Relaxed structures from a DFT study of SrTiO3 (Pm-3m); cubic perovskite structure, in tension along [110]

They can include metastable forms, forms that only their symmetry keeps from distorting, and reference structures, such as a clean host or a free molecule. Many lattices were held, and may come from another functional.

The crystal (SrTiO3), relaxed in r2SCAN with its tensile strain held at 1% and its other strains free:
{"group": "Cmmm", "cell": {"a": 5.512, "b": 5.58, "c": 3.898}, "sites": [["O", "2b", 0, 0.5, 0], ["O", "4f", 0.25, 0.25, 0.5], ["Sr", "2a", 0, 0, 0], ["Ti", "2c", 0, 0.5, 0.5]]}

The crystal (SrTiO3), relaxed in r2SCAN with its tensile strain held at 2.5% and its other strains free:
{"group": "Cmmm", "cell": {"a": 5.495, "b": 5.663, "c": 3.884}, "sites": [["O", "2b", 0, 0.5, 0], ["O", "4f", 0.25, 0.25, 0.5], ["Sr", "2a", 0, 0, 0], ["Ti", "2c", 0, 0.5, 0.5]]}

The crystal (SrTiO3), relaxed in r2SCAN with its tensile strain held at 5% and its other strains free:
{"group": "Cmmm", "cell": {"a": 5.471, "b": 5.801, "c": 3.863}, "sites": [["O", "2b", 0, 0.5, 0], ["O", "4f", 0.25, 0.25, 0.5], ["Sr", "2a", 0, 0, 0], ["Ti", "2c", 0, 0.5, 0.5]]}

The crystal (SrTiO3), relaxed in r2SCAN with its tensile strain held at 7.5% and its other strains free:
{"group": "Cmmm", "cell": {"a": 5.451, "b": 5.939, "c": 3.844}, "sites": [["O", "2b", 0, 0.5, 0], ["O", "4f", 0.25, 0.25, 0.5], ["Sr", "2a", 0, 0, 0], ["Ti", "2c", 0, 0.5, 0.5]]}

The crystal (SrTiO3), relaxed in r2SCAN with its tensile strain held at 10% and its other strains free:
{"group": "Cmmm", "cell": {"a": 5.436, "b": 6.077, "c": 3.826}, "sites": [["O", "2b", 0, 0.5, 0], ["O", "4f", 0.25, 0.25, 0.5], ["Sr", "2a", 0, 0, 0], ["Ti", "2c", 0, 0.5, 0.5]]}

The crystal (SrTiO3), relaxed in r2SCAN with its tensile strain held at 12.5% and its other strains free:
{"group": "Cmmm", "cell": {"a": 5.426, "b": 6.215, "c": 3.81}, "sites": [["O", "2b", 0, 0.5, 0], ["O", "4f", 0.25, 0.25, 0.5], ["Sr", "2a", 0, 0, 0], ["Ti", "2c", 0, 0.5, 0.5]]}

The crystal (SrTiO3), relaxed in r2SCAN with its tensile strain held at 15% and its other strains free:
{"group": "Cmmm", "cell": {"a": 5.419, "b": 6.353, "c": 3.795}, "sites": [["O", "2b", 0, 0.5, 0], ["O", "4f", 0.25, 0.25, 0.5], ["Sr", "2a", 0, 0, 0], ["Ti", "2c", 0, 0.5, 0.5]]}

The crystal (SrTiO3), relaxed in r2SCAN with its tensile strain held at 17.5% and its other strains free:
{"group": "Cmmm", "cell": {"a": 5.416, "b": 6.491, "c": 3.782}, "sites": [["O", "2b", 0, 0.5, 0], ["O", "4f", 0.25, 0.25, 0.5], ["Sr", "2a", 0, 0, 0], ["Ti", "2c", 0, 0.5, 0.5]]}

The crystal (SrTiO3), relaxed in r2SCAN with its tensile strain held at 20% and its other strains free:
{"group": "Cmmm", "cell": {"a": 5.416, "b": 6.629, "c": 3.769}, "sites": [["O", "2b", 0, 0.5, 0], ["O", "4f", 0.25, 0.25, 0.5], ["Sr", "2a", 0, 0, 0], ["Ti", "2c", 0, 0.5, 0.5]]}

The crystal (SrTiO3), relaxed in r2SCAN with its tensile strain held at 22.5% and its other strains free:
{"group": "Cmmm", "cell": {"a": 5.418, "b": 6.768, "c": 3.76}, "sites": [["O", "2b", 0, 0.5, 0], ["O", "4f", 0.25, 0.25, 0.5], ["Sr", "2a", 0, 0, 0], ["Ti", "2c", 0, 0.5, 0.5]]}

The crystal (SrTiO3), relaxed in r2SCAN with its tensile strain held at 25% and its other strains free:
{"group": "Cmmm", "cell": {"a": 5.424, "b": 6.906, "c": 3.75}, "sites": [["O", "2b", 0, 0.5, 0], ["O", "4f", 0.25, 0.25, 0.5], ["Sr", "2a", 0, 0, 0], ["Ti", "2c", 0, 0.5, 0.5]]}

The crystal (SrTiO3), relaxed in r2SCAN with its tensile strain held at 27.5% and its other strains free:
{"group": "Cmmm", "cell": {"a": 5.431, "b": 7.044, "c": 3.744}, "sites": [["O", "2b", 0, 0.5, 0], ["O", "4f", 0.25, 0.25, 0.5], ["Sr", "2a", 0, 0, 0], ["Ti", "2c", 0, 0.5, 0.5]]}

The crystal (SrTiO3), relaxed in r2SCAN with its tensile strain held at 30% and its other strains free:
{"group": "Cmmm", "cell": {"a": 5.44, "b": 7.182, "c": 3.736}, "sites": [["O", "2b", 0, 0.5, 0], ["O", "4f", 0.25, 0.25, 0.5], ["Sr", "2a", 0, 0, 0], ["Ti", "2c", 0, 0.5, 0.5]]}

The crystal (SrTiO3), relaxed in r2SCAN with its tensile strain held at 32.5% and its other strains free:
{"group": "Cmmm", "cell": {"a": 5.449, "b": 7.32, "c": 3.735}, "sites": [["O", "2b", 0, 0.5, 0], ["O", "4f", 0.25, 0.25, 0.5], ["Sr", "2a", 0, 0, 0], ["Ti", "2c", 0, 0.5, 0.5]]}

The crystal (SrTiO3), relaxed in r2SCAN with its tensile strain held at 35% and its other strains free:
{"group": "Cmmm", "cell": {"a": 5.461, "b": 7.458, "c": 3.725}, "sites": [["O", "2b", 0, 0.5, 0], ["O", "4f", 0.25, 0.25, 0.5], ["Sr", "2a", 0, 0, 0], ["Ti", "2c", 0, 0.5, 0.5]]}

The crystal (SrTiO3), relaxed in r2SCAN with its tensile strain held at 37.5% and its other strains free:
{"group": "Cmmm", "cell": {"a": 5.463, "b": 7.596, "c": 3.732}, "sites": [["O", "2b", 0, 0.5, 0], ["O", "4f", 0.25, 0.25, 0.5], ["Sr", "2a", 0, 0, 0], ["Ti", "2c", 0, 0.5, 0.5]]}

The crystal (SrTiO3), relaxed in r2SCAN with its tensile strain held at 42.5% and its other strains free:
{"group": "Cmmm", "cell": {"a": 5.465, "b": 7.872, "c": 3.73}, "sites": [["O", "2b", 0, 0.5, 0], ["O", "4f", 0.25, 0.25, 0.5], ["Sr", "2a", 0, 0, 0], ["Ti", "2c", 0, 0.5, 0.5]]}

The crystal (SrTiO3), relaxed in r2SCAN with its tensile strain held at 45% and its other strains free:
{"group": "Cmmm", "cell": {"a": 5.446, "b": 8.011, "c": 3.733}, "sites": [["O", "2b", 0, 0.5, 0], ["O", "4f", 0.25, 0.25, 0.5], ["Sr", "2a", 0, 0, 0], ["Ti", "2c", 0, 0.5, 0.5]]}

The crystal (SrTiO3), relaxed in r2SCAN with its tensile strain held at 47.5% and its other strains free:
{"group": "Cmmm", "cell": {"a": 5.43, "b": 8.149, "c": 3.735}, "sites": [["O", "2b", 0, 0.5, 0], ["O", "4f", 0.25, 0.25, 0.5], ["Sr", "2a", 0, 0, 0], ["Ti", "2c", 0, 0.5, 0.5]]}

The crystal (SrTiO3), relaxed in r2SCAN with its tensile strain held at 50% and its other strains free:
{"group": "Cmmm", "cell": {"a": 5.401, "b": 8.287, "c": 3.744}, "sites": [["O", "2b", 0, 0.5, 0], ["O", "4f", 0.25, 0.25, 0.5], ["Sr", "2a", 0, 0, 0], ["Ti", "2c", 0, 0.5, 0.5]]}

The crystal (SrTiO3), relaxed in r2SCAN with its tensile strain held at 40% and its other strains free:
{"group": "Cmmm", "cell": {"a": 5.464, "b": 7.734, "c": 3.728}, "sites": [["O", "2b", 0, 0.5, 0], ["O", "4f", 0.25, 0.25, 0.5], ["Sr", "2a", 0, 0, 0], ["Ti", "2c", 0, 0.5, 0.5]]}

The crystal (SrTiO3), relaxed in PBEsol with its tensile strain held at 1% and its other strains free:
{"group": "Cmmm", "cell": {"a": 5.49, "b": 5.559, "c": 3.884}, "sites": [["O", "2b", 0, 0.5, 0], ["O", "4f", 0.25, 0.25, 0.5], ["Sr", "2a", 0, 0, 0], ["Ti", "2c", 0, 0.5, 0.5]]}

The crystal (SrTiO3), relaxed in PBEsol with its tensile strain held at 2.5% and its other strains free:
{"group": "Cmmm", "cell": {"a": 5.471, "b": 5.641, "c": 3.871}, "sites": [["O", "2b", 0, 0.5, 0], ["O", "4f", 0.25, 0.25, 0.5], ["Sr", "2a", 0, 0, 0], ["Ti", "2c", 0, 0.5, 0.5]]}

The crystal (SrTiO3), relaxed in PBEsol with its tensile strain held at 5% and its other strains free:
{"group": "Cmmm", "cell": {"a": 5.442, "b": 5.779, "c": 3.852}, "sites": [["O", "2b", 0, 0.5, 0], ["O", "4f", 0.25, 0.25, 0.5], ["Sr", "2a", 0, 0, 0], ["Ti", "2c", 0, 0.5, 0.5]]}

The crystal (SrTiO3), relaxed in PBEsol with its tensile strain held at 7.5% and its other strains free:
{"group": "Cmmm", "cell": {"a": 5.419, "b": 5.917, "c": 3.833}, "sites": [["O", "2b", 0, 0.5, 0], ["O", "4f", 0.25, 0.25, 0.5], ["Sr", "2a", 0, 0, 0], ["Ti", "2c", 0, 0.5, 0.5]]}

The crystal (SrTiO3), relaxed in PBEsol with its tensile strain held at 10% and its other strains free:
{"group": "Cmmm", "cell": {"a": 5.401, "b": 6.054, "c": 3.817}, "sites": [["O", "2b", 0, 0.5, 0], ["O", "4f", 0.25, 0.25, 0.5], ["Sr", "2a", 0, 0, 0], ["Ti", "2c", 0, 0.5, 0.5]]}

The crystal (SrTiO3), relaxed in PBEsol with its tensile strain held at 12.5% and its other strains free:
{"group": "Cmmm", "cell": {"a": 5.387, "b": 6.192, "c": 3.801}, "sites": [["O", "2b", 0, 0.5, 0], ["O", "4f", 0.25, 0.25, 0.5], ["Sr", "2a", 0, 0, 0], ["Ti", "2c", 0, 0.5, 0.5]]}

The crystal (SrTiO3), relaxed in PBEsol with its tensile strain held at 15% and its other strains free:
{"group": "Cmmm", "cell": {"a": 5.378, "b": 6.329, "c": 3.788}, "sites": [["O", "2b", 0, 0.5, 0], ["O", "4f", 0.25, 0.25, 0.5], ["Sr", "2a", 0, 0, 0], ["Ti", "2c", 0, 0.5, 0.5]]}

The crystal (SrTiO3), relaxed in PBEsol with its tensile strain held at 17.5% and its other strains free:
{"group": "Cmmm", "cell": {"a": 5.371, "b": 6.467, "c": 3.775}, "sites": [["O", "2b", 0, 0.5, 0], ["O", "4f", 0.25, 0.25, 0.5], ["Sr", "2a", 0, 0, 0], ["Ti", "2c", 0, 0.5, 0.5]]}

The crystal (SrTiO3), relaxed in PBEsol with its tensile strain held at 20% and its other strains free:
{"group": "Cmmm", "cell": {"a": 5.368, "b": 6.605, "c": 3.765}, "sites": [["O", "2b", 0, 0.5, 0], ["O", "4f", 0.25, 0.25, 0.5], ["Sr", "2a", 0, 0, 0], ["Ti", "2c", 0, 0.5, 0.5]]}

The crystal (SrTiO3), relaxed in PBEsol with its tensile strain held at 22.5% and its other strains free:
{"group": "Cmmm", "cell": {"a": 5.368, "b": 6.742, "c": 3.755}, "sites": [["O", "2b", 0, 0.5, 0], ["O", "4f", 0.25, 0.25, 0.5], ["Sr", "2a", 0, 0, 0], ["Ti", "2c", 0, 0.5, 0.5]]}

The crystal (SrTiO3), relaxed in PBEsol with its tensile strain held at 25% and its other strains free:
{"group": "Cmmm", "cell": {"a": 5.37, "b": 6.88, "c": 3.748}, "sites": [["O", "2b", 0, 0.5, 0], ["O", "4f", 0.25, 0.25, 0.5], ["Sr", "2a", 0, 0, 0], ["Ti", "2c", 0, 0.5, 0.5]]}

The crystal (SrTiO3), relaxed in PBEsol with its tensile strain held at 27.5% and its other strains free:
{"group": "Cmmm", "cell": {"a": 5.375, "b": 7.017, "c": 3.739}, "sites": [["O", "2b", 0, 0.5, 0], ["O", "4f", 0.25, 0.25, 0.5], ["Sr", "2a", 0, 0, 0], ["Ti", "2c", 0, 0.5, 0.5]]}

The crystal (SrTiO3), relaxed in PBEsol with its tensile strain held at 30% and its other strains free:
{"group": "Cmmm", "cell": {"a": 5.378, "b": 7.155, "c": 3.738}, "sites": [["O", "2b", 0, 0.5, 0], ["O", "4f", 0.25, 0.25, 0.5], ["Sr", "2a", 0, 0, 0], ["Ti", "2c", 0, 0.5, 0.5]]}

The crystal (SrTiO3), relaxed in PBEsol with its tensile strain held at 32.5% and its other strains free:
{"group": "Cmmm", "cell": {"a": 5.379, "b": 7.293, "c": 3.728}, "sites": [["O", "2b", 0, 0.5, 0], ["O", "4f", 0.25, 0.25, 0.5], ["Sr", "2a", 0, 0, 0], ["Ti", "2c", 0, 0.5, 0.5]]}

The crystal (SrTiO3), relaxed in PBEsol with its tensile strain held at 35% and its other strains free:
{"group": "Cmmm", "cell": {"a": 5.383, "b": 7.43, "c": 3.732}, "sites": [["O", "2b", 0, 0.5, 0], ["O", "4f", 0.25, 0.25, 0.5], ["Sr", "2a", 0, 0, 0], ["Ti", "2c", 0, 0.5, 0.5]]}

The crystal (SrTiO3), relaxed in PBEsol with its tensile strain held at 37.5% and its other strains free:
{"group": "Cmmm", "cell": {"a": 5.37, "b": 7.568, "c": 3.733}, "sites": [["O", "2b", 0, 0.5, 0], ["O", "4f", 0.25, 0.25, 0.5], ["Sr", "2a", 0, 0, 0], ["Ti", "2c", 0, 0.5, 0.5]]}

The crystal (SrTiO3), relaxed in PBEsol with its tensile strain held at 40% and its other strains free:
{"group": "Cmmm", "cell": {"a": 5.351, "b": 7.705, "c": 3.734}, "sites": [["O", "2b", 0, 0.5, 0], ["O", "4f", 0.25, 0.25, 0.5], ["Sr", "2a", 0, 0, 0], ["Ti", "2c", 0, 0.5, 0.5]]}

The crystal (SrTiO3), relaxed in PBEsol with its tensile strain held at 45% and its other strains free:
{"group": "Cmmm", "cell": {"a": 5.33, "b": 7.981, "c": 3.735}, "sites": [["O", "2b", 0, 0.5, 0], ["O", "4f", 0.25, 0.25, 0.5], ["Sr", "2a", 0, 0, 0], ["Ti", "2c", 0, 0.5, 0.5]]}

The crystal (SrTiO3), relaxed in PBEsol with its tensile strain held at 47.5% and its other strains free:
{"group": "Cmmm", "cell": {"a": 5.297, "b": 8.118, "c": 3.744}, "sites": [["O", "2b", 0, 0.5, 0], ["O", "4f", 0.25, 0.25, 0.5], ["Sr", "2a", 0, 0, 0], ["Ti", "2c", 0, 0.5, 0.5]]}

The crystal (SrTiO3), relaxed in PBEsol with its tensile strain held at 42.5% and its other strains free:
{"group": "Cmmm", "cell": {"a": 5.343, "b": 7.843, "c": 3.734}, "sites": [["O", "2b", 0, 0.5, 0], ["O", "4f", 0.25, 0.25, 0.5], ["Sr", "2a", 0, 0, 0], ["Ti", "2c", 0, 0.5, 0.5]]}

The crystal (SrTiO3), relaxed in RPBE with its tensile strain held at 1% and its other strains free:
{"group": "Cmmm", "cell": {"a": 5.606, "b": 5.673, "c": 3.961}, "sites": [["O", "2b", 0, 0.5, 0], ["O", "4f", 0.25, 0.25, 0.5], ["Sr", "2a", 0, 0, 0], ["Ti", "2c", 0, 0.5, 0.5]]}

The crystal (SrTiO3), relaxed in RPBE with its tensile strain held at 2.5% and its other strains free:
{"group": "Cmmm", "cell": {"a": 5.592, "b": 5.757, "c": 3.947}, "sites": [["O", "2b", 0, 0.5, 0], ["O", "4f", 0.25, 0.25, 0.5], ["Sr", "2a", 0, 0, 0], ["Ti", "2c", 0, 0.5, 0.5]]}

The crystal (SrTiO3), relaxed in RPBE with its tensile strain held at 5% and its other strains free:
{"group": "Cmmm", "cell": {"a": 5.572, "b": 5.897, "c": 3.923}, "sites": [["O", "2b", 0, 0.5, 0], ["O", "4f", 0.25, 0.25, 0.5], ["Sr", "2a", 0, 0, 0], ["Ti", "2c", 0, 0.5, 0.5]]}

The crystal (SrTiO3), relaxed in RPBE with its tensile strain held at 7.5% and its other strains free:
{"group": "Cmmm", "cell": {"a": 5.557, "b": 6.038, "c": 3.903}, "sites": [["O", "2b", 0, 0.5, 0], ["O", "4f", 0.25, 0.25, 0.5], ["Sr", "2a", 0, 0, 0], ["Ti", "2c", 0, 0.5, 0.5]]}

The crystal (SrTiO3), relaxed in RPBE with its tensile strain held at 10% and its other strains free:
{"group": "Cmmm", "cell": {"a": 5.547, "b": 6.178, "c": 3.883}, "sites": [["O", "2b", 0, 0.5, 0], ["O", "4f", 0.25, 0.25, 0.5], ["Sr", "2a", 0, 0, 0], ["Ti", "2c", 0, 0.5, 0.5]]}

The crystal (SrTiO3), relaxed in RPBE with its tensile strain held at 12.5% and its other strains free:
{"group": "Cmmm", "cell": {"a": 5.54, "b": 6.319, "c": 3.866}, "sites": [["O", "2b", 0, 0.5, 0], ["O", "4f", 0.25, 0.25, 0.5], ["Sr", "2a", 0, 0, 0], ["Ti", "2c", 0, 0.5, 0.5]]}

The crystal (SrTiO3), relaxed in RPBE with its tensile strain held at 15% and its other strains free:
{"group": "Cmmm", "cell": {"a": 5.538, "b": 6.459, "c": 3.85}, "sites": [["O", "2b", 0, 0.5, 0], ["O", "4f", 0.25, 0.25, 0.5], ["Sr", "2a", 0, 0, 0], ["Ti", "2c", 0, 0.5, 0.5]]}

The crystal (SrTiO3), relaxed in RPBE with its tensile strain held at 17.5% and its other strains free:
{"group": "Cmmm", "cell": {"a": 5.539, "b": 6.6, "c": 3.836}, "sites": [["O", "2b", 0, 0.5, 0], ["O", "4f", 0.25, 0.25, 0.5], ["Sr", "2a", 0, 0, 0], ["Ti", "2c", 0, 0.5, 0.5]]}

The crystal (SrTiO3), relaxed in RPBE with its tensile strain held at 20% and its other strains free:
{"group": "Cmmm", "cell": {"a": 5.542, "b": 6.74, "c": 3.824}, "sites": [["O", "2b", 0, 0.5, 0], ["O", "4f", 0.25, 0.25, 0.5], ["Sr", "2a", 0, 0, 0], ["Ti", "2c", 0, 0.5, 0.5]]}

The crystal (SrTiO3), relaxed in RPBE with its tensile strain held at 22.5% and its other strains free:
{"group": "Cmmm", "cell": {"a": 5.549, "b": 6.88, "c": 3.814}, "sites": [["O", "2b", 0, 0.5, 0], ["O", "4f", 0.25, 0.25, 0.5], ["Sr", "2a", 0, 0, 0], ["Ti", "2c", 0, 0.5, 0.5]]}

The crystal (SrTiO3), relaxed in RPBE with its tensile strain held at 25% and its other strains free:
{"group": "Cmmm", "cell": {"a": 5.559, "b": 7.021, "c": 3.805}, "sites": [["O", "2b", 0, 0.5, 0], ["O", "4f", 0.25, 0.25, 0.5], ["Sr", "2a", 0, 0, 0], ["Ti", "2c", 0, 0.5, 0.5]]}

The crystal (SrTiO3), relaxed in RPBE with its tensile strain held at 27.5% and its other strains free:
{"group": "Cmmm", "cell": {"a": 5.569, "b": 7.161, "c": 3.799}, "sites": [["O", "2b", 0, 0.5, 0], ["O", "4f", 0.25, 0.25, 0.5], ["Sr", "2a", 0, 0, 0], ["Ti", "2c", 0, 0.5, 0.5]]}

The crystal (SrTiO3), relaxed in RPBE with its tensile strain held at 30% and its other strains free:
{"group": "Cmmm", "cell": {"a": 5.582, "b": 7.302, "c": 3.792}, "sites": [["O", "2b", 0, 0.5, 0], ["O", "4f", 0.25, 0.25, 0.5], ["Sr", "2a", 0, 0, 0], ["Ti", "2c", 0, 0.5, 0.5]]}

The crystal (SrTiO3), relaxed in RPBE with its tensile strain held at 32.5% and its other strains free:
{"group": "Cmmm", "cell": {"a": 5.593, "b": 7.442, "c": 3.791}, "sites": [["O", "2b", 0, 0.5, 0], ["O", "4f", 0.25, 0.25, 0.5], ["Sr", "2a", 0, 0, 0], ["Ti", "2c", 0, 0.5, 0.5]]}

The crystal (SrTiO3), relaxed in RPBE with its tensile strain held at 35% and its other strains free:
{"group": "Cmmm", "cell": {"a": 5.604, "b": 7.582, "c": 3.782}, "sites": [["O", "2b", 0, 0.5, 0], ["O", "4f", 0.25, 0.25, 0.5], ["Sr", "2a", 0, 0, 0], ["Ti", "2c", 0, 0.5, 0.5]]}

The crystal (SrTiO3), relaxed in RPBE with its tensile strain held at 37.5% and its other strains free:
{"group": "Cmmm", "cell": {"a": 5.612, "b": 7.723, "c": 3.787}, "sites": [["O", "2b", 0, 0.5, 0], ["O", "4f", 0.25, 0.25, 0.5], ["Sr", "2a", 0, 0, 0], ["Ti", "2c", 0, 0.5, 0.5]]}

The crystal (SrTiO3), relaxed in RPBE with its tensile strain held at 42.5% and its other strains free:
{"group": "Cmmm", "cell": {"a": 5.596, "b": 8.004, "c": 3.789}, "sites": [["O", "2b", 0, 0.5, 0], ["O", "4f", 0.25, 0.25, 0.5], ["Sr", "2a", 0, 0, 0], ["Ti", "2c", 0, 0.5, 0.5]]}

The crystal (SrTiO3), relaxed in RPBE with its tensile strain held at 45% and its other strains free:
{"group": "Cmmm", "cell": {"a": 5.585, "b": 8.144, "c": 3.788}, "sites": [["O", "2b", 0, 0.5, 0], ["O", "4f", 0.25, 0.25, 0.5], ["Sr", "2a", 0, 0, 0], ["Ti", "2c", 0, 0.5, 0.5]]}

The crystal (SrTiO3), relaxed in RPBE with its tensile strain held at 47.5% and its other strains free:
{"group": "Cmmm", "cell": {"a": 5.579, "b": 8.285, "c": 3.792}, "sites": [["O", "2b", 0, 0.5, 0], ["O", "4f", 0.25, 0.25, 0.5], ["Sr", "2a", 0, 0, 0], ["Ti", "2c", 0, 0.5, 0.5]]}

The crystal (SrTiO3), relaxed in RPBE with its tensile strain held at 50% and its other strains free:
{"group": "Cmmm", "cell": {"a": 5.555, "b": 8.425, "c": 3.8}, "sites": [["O", "2b", 0, 0.5, 0], ["O", "4f", 0.25, 0.25, 0.5], ["Sr", "2a", 0, 0, 0], ["Ti", "2c", 0, 0.5, 0.5]]}

The crystal (SrTiO3), relaxed in RPBE with its tensile strain held at 40% and its other strains free:
{"group": "Cmmm", "cell": {"a": 5.602, "b": 7.863, "c": 3.786}, "sites": [["O", "2b", 0, 0.5, 0], ["O", "4f", 0.25, 0.25, 0.5], ["Sr", "2a", 0, 0, 0], ["Ti", "2c", 0, 0.5, 0.5]]}
